Relaxed point defects in Cu4Al4Si7Se10S8 (P1)

Each is one defect in a periodic cell, named by the atoms that it adds and removes. Nearby atoms may have rearranged, and its site needn't be the most stable one. Unless it was free, the lattice is the bulk crystal's, which may come from another functional.

One Se vacancy (Al8Cu8S16Se19Si14, charge +2), loosely relaxed in r2SCAN:
65
Lattice="7.5808 7.5804 -0.0076 -7.5822 7.5819 0.0017 1.8863 -1.8992 12.9852" pbc="T T T"
Si -0.027 9.569 1.346
Si -0.054 13.128 1.348
Si 0.188 6.351 1.908
Si 0.217 1.137 1.971
Se 2.176 2.089 2.473
Se 2.135 5.489 2.493
Se 1.96 9.518 2.535
Se -1.832 1.881 2.592
Se 5.646 5.654 2.647
Se -1.984 9.494 2.571
Se 1.899 13.203 2.565
Se -1.795 5.665 2.675
Cu 1.669 7.454 3.822
Cu -5.925 7.676 3.806
Cu -1.803 3.729 4.132
Al -1.918 7.644 4.085
Al 5.668 7.556 4.094
Cu -1.852 11.333 4.124
Al 1.798 11.343 4.097
Al 1.849 3.763 4.196
S -3.92 7.502 5.179
S 3.677 7.473 5.203
S -3.822 3.865 5.259
S -0.041 0.08 5.391
S 3.776 3.834 5.36
S -0.065 7.655 5.384
S -0.001 11.296 5.444
S 0.023 3.718 5.475
Si -3.851 5.695 6.402
Si 3.75 5.69 6.448
Si 0.008 1.878 6.591
Si -0.001 9.472 6.566
S -5.65 5.704 7.541
S -2.015 5.701 7.498
S 5.592 5.703 7.529
S 1.934 5.7 7.557
S 1.84 1.848 7.688
S -1.838 1.926 7.661
S 1.833 9.44 7.666
S -1.827 9.513 7.687
Cu 1.928 11.429 8.848
Al 1.92 -0.082 8.934
Cu 1.933 3.841 8.871
Al -1.902 3.879 8.88
Al 5.664 3.881 8.909
Cu -1.953 7.525 8.861
Al 1.902 7.516 8.914
Cu 5.683 7.54 8.864
Se 0.013 3.754 10.339
Se -0.027 7.587 10.33
Se 0.016 11.388 10.333
Se 0.008 0.075 10.364
Se 3.794 3.708 10.419
Se -3.794 7.68 10.434
Se 3.801 7.713 10.365
Se 3.81 11.262 10.361
Si -3.712 5.657 11.546
Si 3.898 5.728 11.53
Si -0.041 5.667 11.575
Si 7.535 5.731 11.577
Se -1.886 5.731 12.934
Si 1.957 5.754 12.94
Se 5.7 5.833 12.949
Se 1.663 9.455 12.952
Si 1.936 13.122 12.956

One Se vacancy (Al8Cu8S16Se19Si14, charge -2), relaxed in r2SCAN:
65
Lattice="7.5808 7.5804 -0.0076 -7.5822 7.5819 0.0017 1.8863 -1.8992 12.9852" pbc="T T T"
Si 0.029 0.041 0.081
Si 0.023 7.491 0.082
Se -0.11 11.364 0.075
Si -0.011 2.234 1.228
Si -0.013 5.318 1.188
Si -0.005 9.471 1.374
Si -0.005 13.251 1.37
Se 1.959 1.899 2.575
Se -1.91 5.635 2.605
Se 1.867 5.681 2.613
Se 5.665 5.69 2.641
Se -1.973 9.452 2.599
Se 1.971 9.457 2.593
Se 5.595 9.5 2.577
Se -5.674 5.705 2.653
Al 1.836 3.777 4.001
Al -1.813 7.526 4.009
Al 5.76 7.642 4.012
Al 1.817 11.354 4.034
Cu -1.855 3.766 4.122
Cu -5.741 7.636 4.115
Cu 1.829 7.57 4.105
Cu -1.841 11.346 4.09
S -3.848 3.848 5.31
S 3.756 3.856 5.289
S -3.741 7.492 5.295
S 3.831 7.503 5.29
S -0.026 0.085 5.43
S 0.03 3.72 5.423
S -0.027 7.641 5.432
S 0.015 11.287 5.424
Si -3.796 5.678 6.42
Si 3.799 5.68 6.405
Si 0.008 1.909 6.538
Si -0.009 9.465 6.541
S -5.61 5.712 7.569
S -1.978 5.651 7.563
S 1.985 5.695 7.555
S 5.615 5.653 7.553
S -1.806 1.933 7.7
S 1.826 1.861 7.699
S 1.81 9.436 7.695
S -1.825 9.513 7.696
Al 1.913 -0.062 8.935
Cu 1.93 3.844 8.884
Al -1.893 3.853 8.942
Al 5.667 3.858 8.932
Cu -1.936 7.517 8.863
Al 1.916 7.5 8.918
Cu 5.679 7.517 8.858
Cu 1.927 11.427 8.872
Se -0.012 7.579 10.321
Se 0.006 11.363 10.349
Se 0.001 0.033 10.364
Se 0.022 3.749 10.38
Se 3.797 3.682 10.424
Se -3.792 7.691 10.41
Se 3.805 7.673 10.373
Se 3.802 11.273 10.399
Si -3.788 5.687 11.593
Si 0.005 5.683 11.625
Si 3.789 5.692 11.588
Si 7.588 5.692 11.623
Se -1.904 5.804 12.915
Se 5.675 5.802 12.906

One Se vacancy (Al8Cu8S16Se19Si14, charge -4), loosely relaxed in r2SCAN:
65
Lattice="7.5808 7.5804 -0.0076 -7.5822 7.5819 0.0017 1.8863 -1.8992 12.9852" pbc="T T T"
Si 0.036 0.042 0.029
Si 0.048 7.5 0.033
Se -0.086 11.37 0.095
Si -0.004 2.209 1.217
Si -0.005 5.334 1.164
Si 0.009 9.448 1.36
Si 0.014 13.286 1.36
Se 1.963 1.903 2.588
Se -1.904 5.633 2.601
Se 1.869 5.676 2.617
Se 5.674 5.693 2.634
Se -1.974 9.456 2.587
Se 1.979 9.471 2.606
Se 5.598 9.492 2.573
Se -5.662 5.704 2.666
Al 1.833 3.781 4.009
Al -1.817 7.53 3.991
Al 5.755 7.638 4.005
Al 1.804 11.359 4.047
Cu -1.851 3.761 4.117
Cu -5.739 7.638 4.121
Cu 1.831 7.572 4.105
Cu -1.836 11.342 4.08
S -3.846 3.859 5.308
S 3.763 3.861 5.287
S -3.729 7.489 5.293
S 3.837 7.496 5.292
S -0.037 0.092 5.425
S 0.026 3.712 5.428
S -0.042 7.652 5.421
S 0.002 11.287 5.435
Si -3.79 5.681 6.44
Si 3.8 5.677 6.424
Si 0.013 1.906 6.561
Si -0.019 9.464 6.559
S 1.976 5.696 7.542
S -1.98 5.645 7.586
S 5.607 5.643 7.576
S -5.61 5.722 7.559
S 1.841 1.839 7.674
S -1.788 1.942 7.734
S 1.816 9.417 7.653
S -1.816 9.521 7.735
Cu 1.928 3.834 8.843
Cu 1.926 11.418 8.816
Cu -1.932 7.512 8.899
Al 1.901 7.492 8.935
Cu 5.682 7.513 8.887
Al 1.908 -0.073 8.974
Al -1.885 3.862 9.013
Al 5.675 3.864 9.01
Se 0.002 7.583 10.325
Se 3.778 7.693 10.349
Se 0.053 11.369 10.334
Se 0.01 0.025 10.37
Se 3.757 3.705 10.412
Se 0.061 3.768 10.37
Se -3.803 7.685 10.415
Se 3.758 11.278 10.374
Si -3.866 5.678 11.614
Si 3.705 5.725 11.596
Si 0.069 5.694 11.669
Si 7.627 5.684 11.67
Se -1.934 5.75 12.815
Se 5.626 5.783 12.818

One Se vacancy (Al8Cu8S16Se19Si14, charge +1, atomic moments summing to 0.6 μB), loosely relaxed in r2SCAN:
65
Lattice="7.5808 7.5804 -0.0076 -7.5822 7.5819 0.0017 1.8863 -1.8992 12.9852" pbc="T T T"
Si -0.017 9.571 1.35
Si -0.017 13.165 1.342
Si 0.201 6.397 1.956
Si 0.131 1.056 2.061
Se 2.143 2.063 2.455
Se 2.131 5.454 2.492
Se 1.971 9.501 2.538
Se -1.926 1.949 2.574
Se 5.668 5.657 2.634
Se -1.981 9.495 2.568
Se 1.939 13.193 2.558
Se -1.789 5.664 2.681
Cu 1.655 7.441 3.815
Cu -5.958 7.658 3.838
Al 5.688 7.612 4.029
Al -1.914 7.634 4.081
Cu -1.854 11.34 4.115
Al 1.82 11.348 4.078
Al 1.847 3.704 4.162
Cu -1.824 3.752 4.156
S -3.892 7.501 5.207
S 3.69 7.461 5.173
S 3.773 3.826 5.348
S -3.825 3.862 5.29
S -0.066 0.083 5.412
S -0.057 7.653 5.388
S 0.011 11.293 5.425
S 0.028 3.713 5.468
Si -3.835 5.704 6.409
Si 3.756 5.689 6.418
Si -0.001 1.879 6.587
Si 0.004 9.474 6.554
S -5.64 5.71 7.547
S -1.999 5.693 7.513
S 1.945 5.703 7.546
S 5.589 5.699 7.521
S -1.835 1.936 7.682
S 1.831 1.853 7.693
S 1.832 9.439 7.668
S -1.821 9.509 7.68
Cu 1.923 11.429 8.85
Al 1.916 -0.075 8.934
Cu 1.93 3.847 8.866
Al -1.904 3.882 8.899
Al 5.661 3.88 8.896
Cu -1.942 7.523 8.861
Al 1.91 7.511 8.908
Cu 5.68 7.534 8.86
Se 0.019 3.748 10.347
Se -0.016 7.584 10.328
Se 0.004 11.372 10.322
Se 0.004 0.06 10.362
Se 3.793 3.703 10.409
Se -3.791 7.694 10.42
Se 3.804 7.705 10.367
Se 3.803 11.269 10.367
Si -3.725 5.674 11.545
Si 3.883 5.717 11.533
Si -0.048 5.666 11.583
Si 7.56 5.71 11.576
Se -1.895 5.761 12.938
Se 5.702 5.824 12.925
Si 1.947 5.757 12.953
Se 1.702 9.462 12.97
Si 1.938 13.175 12.965

One Se vacancy (Al8Cu8S16Se19Si14, charge -1, atomic moments summing to 0.5 μB), loosely relaxed in r2SCAN:
65
Lattice="7.5808 7.5804 -0.0076 -7.5822 7.5819 0.0017 1.8863 -1.8992 12.9852" pbc="T T T"
Si 0.021 0.077 0.043
Si 0.02 7.435 0.037
Se -0.125 11.359 0.074
Si -0.002 2.242 1.304
Si -0.006 5.302 1.3
Si -0.006 9.45 1.381
Si -0.006 13.257 1.387
Se 1.96 1.929 2.575
Se -1.933 5.619 2.6
Se -5.663 5.698 2.644
Se 1.89 5.659 2.618
Se 5.659 5.687 2.644
Se -1.968 9.444 2.604
Se 1.974 9.465 2.579
Se 5.6 9.515 2.563
Al -1.801 7.526 4.023
Al 5.769 7.635 4.016
Al 1.814 11.354 4.042
Cu -1.863 3.762 4.129
Al 1.847 3.778 4.062
Cu -5.747 7.631 4.097
Cu 1.831 7.588 4.089
Cu -1.838 11.341 4.095
S -3.851 3.849 5.31
S 3.772 3.847 5.308
S -3.741 7.491 5.271
S 3.83 7.496 5.266
S -0.022 0.091 5.421
S 0.02 3.722 5.431
S -0.017 7.632 5.433
S 0.015 11.281 5.425
Si -3.802 5.682 6.42
Si 3.809 5.683 6.411
Si -0.003 1.907 6.549
Si 0.002 9.461 6.546
S 1.989 5.701 7.545
S -5.618 5.718 7.558
S -1.987 5.654 7.559
S 5.622 5.662 7.554
S -1.824 1.934 7.696
S 1.823 1.864 7.684
S 1.824 9.437 7.689
S -1.811 9.512 7.699
Al 1.908 -0.056 8.925
Cu 1.928 3.846 8.867
Al -1.913 3.856 8.939
Al 5.682 3.86 8.93
Cu -1.93 7.517 8.863
Al 1.917 7.502 8.914
Cu 5.665 7.524 8.862
Cu 1.925 11.433 8.861
Se -0.006 7.578 10.328
Se -0.005 0.06 10.353
Se 0.017 3.735 10.356
Se 3.797 3.671 10.405
Se -3.793 7.706 10.396
Se 3.793 7.666 10.387
Se 3.784 11.284 10.408
Se 0.02 11.365 10.356
Si -3.76 5.71 11.578
Si -0.027 5.663 11.599
Si 3.82 5.67 11.57
Si 7.556 5.716 11.597
Se -1.902 5.802 12.939
Se 5.676 5.798 12.932

One Se vacancy (Al8Cu8S16Se19Si14, charge -3, atomic moments summing to 0.3 μB), loosely relaxed in r2SCAN:
65
Lattice="7.5808 7.5804 -0.0076 -7.5822 7.5819 0.0017 1.8863 -1.8992 12.9852" pbc="T T T"
Si 0.028 0.052 0.029
Si 0.037 7.484 0.033
Se -0.09 11.371 0.102
Si -0.007 2.226 1.217
Si -0.011 5.324 1.173
Si 0.001 9.443 1.353
Si 0.002 13.289 1.354
Se 1.96 1.908 2.583
Se -1.905 5.633 2.605
Se 1.861 5.68 2.617
Se 5.677 5.692 2.639
Se -1.969 9.455 2.586
Se 1.965 9.469 2.597
Se 5.598 9.499 2.575
Se -5.681 5.701 2.663
Al 1.837 3.782 4.01
Al -1.815 7.529 3.997
Al 5.759 7.643 4.008
Al 1.813 11.355 4.047
Cu -1.853 3.764 4.121
Cu -5.742 7.64 4.115
Cu 1.826 7.574 4.103
Cu -1.839 11.342 4.082
S -3.844 3.851 5.314
S 3.762 3.857 5.292
S -3.735 7.491 5.291
S 3.833 7.502 5.288
S -0.03 0.087 5.427
S 0.029 3.716 5.426
S -0.036 7.649 5.426
S 0.006 11.286 5.43
Si -3.793 5.681 6.429
Si 3.799 5.681 6.412
Si 0.01 1.906 6.548
Si -0.014 9.465 6.552
S 1.98 5.698 7.548
S -1.98 5.649 7.575
S 5.608 5.649 7.564
S -5.608 5.717 7.565
S -1.797 1.939 7.717
S 1.835 1.853 7.682
S 1.815 9.431 7.672
S -1.821 9.519 7.717
Cu 1.929 11.424 8.85
Cu 1.928 3.84 8.86
Cu -1.936 7.514 8.884
Al 1.908 7.502 8.923
Cu 5.679 7.515 8.873
Al 1.911 -0.064 8.95
Al -1.89 3.859 8.978
Al 5.665 3.864 8.972
Se -0.004 7.576 10.322
Se 0.026 11.362 10.34
Se 0.006 0.023 10.363
Se 3.772 3.688 10.419
Se 0.041 3.762 10.374
Se -3.802 7.682 10.412
Se 3.789 7.675 10.362
Se 3.783 11.27 10.391
Si -3.81 5.678 11.613
Si 3.771 5.701 11.602
Si 7.595 5.685 11.648
Si 0.027 5.689 11.654
Se -1.913 5.763 12.885
Se 5.661 5.786 12.886

One S vacancy (Al8Cu8S15Se20Si14, charge +2), loosely relaxed in r2SCAN:
65
Lattice="7.5808 7.5804 -0.0076 -7.5822 7.5819 0.0017 1.8863 -1.8992 12.9852" pbc="T T T"
Se -0.17 3.789 0.026
Se -0.012 11.445 -0.002
Si 0.05 9.576 1.3
Si -0.034 1.953 1.404
Si -0.036 5.632 1.36
Si 0.01 13.257 1.418
Se 1.983 1.961 2.547
Se 1.882 5.694 2.628
Se 5.639 5.684 2.611
Se -1.873 9.507 2.568
Se 1.959 9.476 2.614
Se 5.562 9.527 2.583
Se -5.659 5.709 2.708
Se -1.893 5.757 2.715
Al -0.865 7.676 3.634
Cu -6.303 7.706 3.809
Al 5.668 7.613 4.035
Cu -1.795 3.784 4.123
Al 1.805 3.79 4.095
Cu 1.674 7.576 4.114
Cu -1.84 11.389 4.101
Al 1.758 11.352 4.104
S -3.839 3.841 5.258
S 3.751 3.847 5.28
S 3.724 7.495 5.255
S 0.009 3.751 5.473
S 7.443 7.66 5.459
S -0.025 11.267 5.468
S -0.041 7.553 5.667
Si 3.77 5.672 6.415
Si -0.028 1.919 6.574
Si -0.013 9.478 6.625
Si -4.006 4.87 7.089
S 5.6 5.669 7.521
S -5.819 5.853 7.454
S 1.837 1.853 7.644
S -2.103 5.594 7.611
S 1.981 5.68 7.582
S -1.834 1.942 7.731
S 1.834 9.449 7.715
S -1.864 9.486 7.684
Cu 2.076 11.551 8.74
Cu 5.65 7.506 8.847
Cu 1.975 3.807 8.866
Al 5.687 3.857 8.882
Cu -1.977 7.488 8.867
Al 1.938 7.489 8.943
Al 1.873 0 8.974
Al -1.799 3.817 9.018
Se 0.116 11.381 10.227
Se -0.034 7.593 10.291
Se -0.05 0.06 10.365
Se 3.849 3.648 10.392
Se 0.096 3.734 10.407
Se -3.804 7.704 10.405
Se 3.813 7.68 10.405
Se 3.816 11.286 10.4
Si 3.885 5.656 11.517
Si 7.556 5.686 11.545
Si -3.736 5.721 11.579
Si -0.024 5.703 11.573
Si 1.946 5.678 12.929
Se 5.713 5.693 12.912
Se -1.888 5.766 12.934
Si -5.678 5.686 12.979

One S vacancy (Al8Cu8S15Se20Si14, charge -2), loosely relaxed in r2SCAN:
65
Lattice="7.5808 7.5804 -0.0076 -7.5822 7.5819 0.0017 1.8863 -1.8992 12.9852" pbc="T T T"
Si 0.016 7.548 0.013
Se -0.172 3.794 0.075
Se -0.156 11.347 0.081
Si -0.034 1.931 1.441
Si 0.04 13.248 1.401
Si -0.04 5.638 1.456
Si -0.005 9.501 1.473
Se 5.604 5.755 2.499
Se 1.966 1.909 2.587
Se 1.915 5.686 2.637
Se 5.581 9.512 2.632
Se -1.943 5.717 2.711
Se -1.984 9.504 2.685
Se 1.882 13.184 2.665
Se 1.846 9.603 2.775
Cu -5.742 7.563 4.048
Al 5.757 7.569 4.03
Al 1.847 3.784 4.085
Cu 1.788 7.597 4.106
Cu -1.524 11.503 4.053
Cu -1.999 3.795 4.195
Al -1.778 7.622 4.172
Al 0.893 11.376 4.369
S 3.863 3.878 5.2
S 3.479 11.48 5.225
S -3.78 7.51 5.312
S 3.833 7.487 5.258
S -0.014 0.071 5.402
S -0.006 3.714 5.418
S 0.011 7.594 5.522
Si -3.872 5.631 6.375
Si 3.854 5.663 6.384
Si 0.303 9.621 6.394
Si -0.012 1.887 6.532
S -2.047 5.638 7.522
S 5.676 5.644 7.515
S 2.056 5.661 7.545
S 1.9 13.248 7.548
S -1.64 9.566 7.591
S 1.812 1.84 7.672
S -1.826 1.916 7.685
S 2.033 9.364 7.772
Cu -1.88 7.578 8.736
Cu 5.674 7.492 8.844
Al 1.895 -0.101 8.894
Cu 1.967 3.81 8.862
Al 5.725 3.813 8.865
Al -1.926 3.858 8.9
Al 1.996 7.468 8.926
Cu 1.975 11.382 8.861
Se -0.003 0.004 10.348
Se 0.02 3.771 10.309
Se 0.021 7.575 10.267
Se -3.754 7.679 10.304
Se 0.043 11.329 10.333
Se 3.842 3.655 10.378
Se 3.847 7.627 10.427
Se 3.821 11.277 10.433
Si -3.719 5.725 11.543
Si 3.844 5.642 11.579
Si -0.013 5.698 11.562
Si 7.568 5.652 11.59
Se 5.71 5.69 12.941
Se -1.877 5.831 12.92
Si -5.649 5.673 12.968

One S vacancy (Al8Cu8S15Se20Si14, charge +1, atomic moments summing to 0.6 μB), loosely relaxed in r2SCAN:
65
Lattice="7.5808 7.5804 -0.0076 -7.5822 7.5819 0.0017 1.8863 -1.8992 12.9852" pbc="T T T"
Se -0.156 3.787 0.018
Si -0.019 5.636 1.349
Si 0.037 9.579 1.297
Si -0.035 1.945 1.395
Si -0.005 13.263 1.409
Se 1.977 1.951 2.552
Se 1.897 5.693 2.625
Se 5.631 5.692 2.619
Se -1.88 9.514 2.578
Se 1.942 9.479 2.607
Se 5.57 9.53 2.573
Se -5.674 5.702 2.687
Se -1.872 5.756 2.698
Al -0.865 7.679 3.625
Cu -6.314 7.688 3.808
Al 5.671 7.626 4.043
Cu -1.777 3.787 4.105
Al 1.802 3.786 4.092
Cu 1.672 7.58 4.111
Cu -1.83 11.397 4.112
Al 1.793 11.358 4.115
S -3.816 3.88 5.181
S 3.751 3.851 5.274
S 3.723 7.499 5.258
S 0.016 3.738 5.466
S 7.44 7.655 5.466
S -0.009 11.263 5.466
S -0.048 7.556 5.656
Si 3.765 5.673 6.416
Si -0.02 1.915 6.59
Si -0.019 9.478 6.629
Si -3.935 4.668 7.192
S -5.74 5.82 7.443
S 5.593 5.666 7.521
S -2.05 5.625 7.59
S 1.971 5.671 7.573
S -1.828 1.948 7.728
S 1.841 1.852 7.659
S 1.808 9.429 7.73
S -1.875 9.497 7.684
Cu 5.655 7.512 8.841
Cu 2.065 11.5 8.809
Al 1.908 -0.068 8.922
Cu 1.946 3.81 8.876
Al 5.679 3.86 8.894
Cu -1.971 7.502 8.865
Al 1.916 7.479 8.933
Al -1.858 3.864 8.991
Se -0.023 0.054 10.329
Se -0.031 7.602 10.304
Se 0.064 11.372 10.274
Se 0.055 3.74 10.399
Se 3.828 3.667 10.395
Se -3.801 7.703 10.403
Se 3.804 7.69 10.382
Se 3.828 11.292 10.49
Si 3.87 5.679 11.51
Si 7.545 5.7 11.536
Si -3.723 5.729 11.596
Si -0.035 5.703 11.569
Si 1.938 5.682 12.923
Se 5.696 5.764 12.903
Si -5.68 5.689 12.968
Se -1.87 5.839 12.956
Se 1.835 9.546 12.977

One S vacancy (Al8Cu8S15Se20Si14, charge -1, atomic moments summing to 0.5 μB), loosely relaxed in r2SCAN:
65
Lattice="7.5808 7.5804 -0.0076 -7.5822 7.5819 0.0017 1.8863 -1.8992 12.9852" pbc="T T T"
Se -0.16 3.787 0.066
Se -0.163 11.349 0.083
Si -0.021 1.929 1.432
Si -0.036 5.635 1.438
Si 0.027 13.224 1.437
Si 0.004 9.494 1.458
Se 1.976 1.9 2.584
Se 1.912 5.677 2.63
Se 5.649 5.703 2.633
Se 5.582 9.493 2.61
Se -1.949 5.696 2.689
Se -1.944 9.493 2.72
Se 1.879 9.562 2.743
Se 1.85 13.148 2.759
Al 1.85 3.776 4.082
Cu -5.735 7.584 4.064
Cu 1.803 7.579 4.108
Al 5.757 7.603 4.065
Cu -1.504 11.409 4.12
Cu -1.991 3.775 4.183
Al -1.783 7.576 4.166
Al 1.07 11.292 4.355
S 3.855 3.868 5.225
S 3.505 11.447 5.245
S -3.774 7.501 5.311
S 3.825 7.504 5.28
S -0.008 0.094 5.416
S -0.005 3.72 5.409
S 0.017 7.607 5.513
Si -3.876 5.628 6.38
Si 3.842 5.67 6.388
Si 0.228 9.616 6.371
Si -0.007 1.906 6.542
S -2.047 5.64 7.514
S 5.68 5.65 7.496
S 2.041 5.672 7.538
S 1.891 13.258 7.534
S -1.657 9.579 7.577
S -1.825 1.924 7.684
S 1.823 1.858 7.667
S 1.964 9.411 7.72
Cu -1.889 7.581 8.732
Cu 5.676 7.495 8.834
Al 1.893 -0.086 8.882
Cu 1.956 3.825 8.859
Al 5.725 3.838 8.866
Al -1.926 3.862 8.898
Al 1.966 7.498 8.891
Cu 1.958 11.404 8.858
Se -0.001 0.019 10.338
Se 0.016 3.78 10.313
Se 0.006 7.594 10.26
Se -3.765 7.676 10.304
Se 0.036 11.331 10.339
Se 3.837 3.665 10.37
Se 3.83 7.646 10.391
Se 3.811 11.28 10.422
Si -3.73 5.721 11.542
Si -0.023 5.709 11.551
Si 3.869 5.657 11.55
Si 7.542 5.67 11.574
Se -1.881 5.853 12.915
Si -5.669 5.662 12.984
Si 1.918 5.653 12.977
Se 5.696 5.757 12.956

One interstitial Cu atom (Al8Cu9S16Se20Si14, charge +1), loosely relaxed in r2SCAN:
67
Lattice="7.5808 7.5804 -0.0076 -7.5822 7.5819 0.0017 1.8863 -1.8992 12.9852" pbc="T T T"
Se -0.012 3.732 0.055
Se -0.155 11.346 0.064
Si 0.045 5.664 1.414
Si 0 9.496 1.424
Si -0.016 13.193 1.418
Si -0.061 1.865 1.452
Se 1.94 1.884 2.62
Se -5.657 5.67 2.626
Se -1.902 5.65 2.602
Se 1.964 5.698 2.631
Se -1.983 9.451 2.604
Se 1.981 9.487 2.586
Se 5.552 9.457 2.609
Se 5.655 5.667 2.659
Cu -1.842 3.762 4.108
Al 1.829 3.815 4.092
Cu -5.725 7.55 4.125
Al -1.805 7.562 4.065
Cu 1.852 7.62 4.109
Al 5.753 7.572 4.097
Cu -1.846 11.33 4.117
Al 1.826 11.356 4.08
S 3.753 3.845 5.306
S -3.818 3.853 5.302
S -3.741 7.498 5.287
S 3.82 7.509 5.312
S 0.001 0.086 5.434
S 0.009 3.732 5.426
S -0.004 7.637 5.43
S 0.011 11.3 5.428
Si -3.783 5.68 6.428
Si 3.785 5.677 6.433
Si 0.004 9.472 6.537
Si 0.004 1.912 6.554
S 5.612 5.656 7.541
S -5.602 5.706 7.558
S -1.966 5.656 7.56
S 1.963 5.697 7.557
S -1.818 1.934 7.687
S 1.822 1.897 7.696
S -1.829 9.515 7.66
S 1.833 9.456 7.662
Cu -1.868 7.536 8.824
Cu 5.661 7.519 8.837
Al 1.863 -0.048 8.882
Al 5.67 3.85 8.902
Al -1.905 3.851 8.922
Cu 1.902 3.862 8.908
Al 1.927 7.527 8.883
Cu 1.932 11.427 8.859
Se -0.02 0.04 10.338
Se -3.772 7.634 10.33
Se 0.008 7.661 10.319
Se 0.009 11.344 10.328
Se 3.794 3.682 10.401
Se -0.017 3.795 10.408
Se 3.799 7.692 10.361
Se 3.796 11.217 10.405
Si -3.796 5.64 11.525
Si 3.853 5.701 11.523
Si 7.505 5.685 11.554
Si -0.028 5.761 11.566
Cu 3.95 0.37 12.949
Se 5.669 5.807 12.929
Se -1.967 5.957 12.919
Si 1.926 5.675 12.956
Si 1.865 13.208 12.964

One interstitial Cu atom (Al8Cu9S16Se20Si14, charge -1), loosely relaxed in r2SCAN:
67
Lattice="7.5808 7.5804 -0.0076 -7.5822 7.5819 0.0017 1.8863 -1.8992 12.9852" pbc="T T T"
Si 0.036 7.539 -0.004
Si -7.516 7.607 0.022
Cu 1.613 1.906 0.088
Se -0.124 11.36 0.076
Se -0.188 3.646 0.237
Si 0.02 5.613 1.432
Si 0.014 13.241 1.394
Si -0.02 9.492 1.46
Si -0.175 1.775 1.883
Se 2.347 1.947 2.561
Se -5.641 5.7 2.641
Se 1.958 5.716 2.632
Se 5.675 5.722 2.641
Se -2.082 9.492 2.558
Se 2.029 9.488 2.583
Se -1.914 5.69 2.659
Se 5.054 9.535 2.671
Al 1.933 3.757 4.01
Al -1.863 7.632 4.046
Cu -5.692 7.671 4.049
Al 5.657 7.7 4.015
Cu -1.839 3.738 4.11
Cu 1.838 7.631 4.114
Cu -1.829 11.362 4.076
Al 1.865 11.36 4.056
S -0.02 0.123 5.298
S 0.073 3.711 5.334
S -3.818 3.892 5.343
S 3.8 3.868 5.32
S -3.761 7.53 5.321
S 3.793 7.5 5.343
S -0.04 7.676 5.397
S 0.028 11.302 5.395
Si -3.786 5.713 6.444
Si 3.798 5.682 6.444
Si 0.046 1.9 6.471
Si 0.002 9.488 6.524
S -1.944 5.674 7.547
S -1.76 1.934 7.63
S 1.854 1.871 7.645
S -5.61 5.727 7.57
S 1.967 5.69 7.562
S 5.633 5.669 7.554
S 1.821 9.449 7.661
S -1.808 9.534 7.686
Cu -1.869 7.542 8.84
Cu 5.701 7.547 8.83
Al 1.898 -0.033 8.901
Al -1.851 3.841 8.872
Cu 1.944 3.825 8.867
Al 5.7 3.872 8.929
Al 1.922 7.519 8.889
Cu 1.932 11.426 8.85
Se 0.009 0.065 10.339
Se 0.018 7.622 10.33
Se 3.814 7.681 10.342
Se 3.849 11.158 10.296
Se 3.812 3.679 10.405
Se 0.033 3.753 10.358
Se -3.766 7.629 10.357
Se 0.038 11.374 10.354
Si -3.816 5.566 11.483
Si 3.841 5.699 11.539
Si -0.005 5.693 11.566
Si 7.597 5.725 11.595
Se -1.951 5.791 12.856
Se 5.689 5.826 12.9

One interstitial Cu atom (Al8Cu9S16Se20Si14, charge -3), loosely relaxed in r2SCAN:
67
Lattice="7.5808 7.5804 -0.0076 -7.5822 7.5819 0.0017 1.8863 -1.8992 12.9852" pbc="T T T"
Se -0.047 11.294 0.043
Se -0.17 3.826 0.189
Cu 1.247 1.14 1.146
Si 0.004 13.179 1.324
Si 0.014 5.733 1.365
Si 0.111 9.46 1.421
Si -0.094 2.616 2.23
Se -5.681 5.685 2.628
Se -1.917 5.746 2.644
Se 5.679 5.704 2.606
Se 1.918 5.755 2.626
Se -1.912 9.496 2.556
Se 2.119 9.5 2.568
Se 5.233 9.546 2.615
Se -4.822 9.495 2.714
Al 1.578 3.667 3.819
Cu -5.693 7.691 4.008
Al 5.697 7.683 3.977
Al 1.857 11.358 4.048
Cu -1.727 3.798 4.094
Al -1.851 7.64 4.052
Cu 1.873 7.654 4.108
Cu -1.903 11.384 4.11
S 3.655 3.925 5.206
S -0.002 0.176 5.27
S -3.81 3.889 5.3
S -3.748 7.502 5.328
S 3.84 7.528 5.313
S -0.014 7.673 5.389
S 0.008 11.281 5.372
S 0.036 3.799 5.562
Si -3.785 5.686 6.437
Si 3.787 5.667 6.372
Si 0.012 1.921 6.517
Si 0 9.479 6.519
S 5.623 5.649 7.502
S -5.629 5.705 7.523
S 1.992 5.715 7.545
S 1.85 1.826 7.633
S -1.962 5.662 7.554
S 1.827 9.44 7.635
S -1.784 1.904 7.678
S -1.82 9.512 7.66
Cu 1.958 3.82 8.797
Cu 5.679 7.492 8.822
Cu 1.943 11.414 8.811
Al 1.906 -0.077 8.891
Al -1.833 3.833 8.894
Al 5.677 3.861 8.889
Cu -1.937 7.529 8.854
Al 1.909 7.517 8.894
Se 0.001 0.023 10.306
Se 0.077 3.772 10.311
Se 0 7.607 10.291
Se 3.804 7.68 10.328
Se 3.849 11.201 10.276
Se 0.02 11.355 10.284
Se 3.804 3.677 10.361
Se -3.82 7.643 10.352
Si -3.848 5.6 11.497
Si 3.812 5.692 11.514
Si 0.021 5.694 11.594
Si 7.586 5.685 11.565
Se -2.022 5.824 12.842
Se 5.678 5.804 12.836
Si 1.917 13.088 12.84
Si 1.962 5.691 12.912
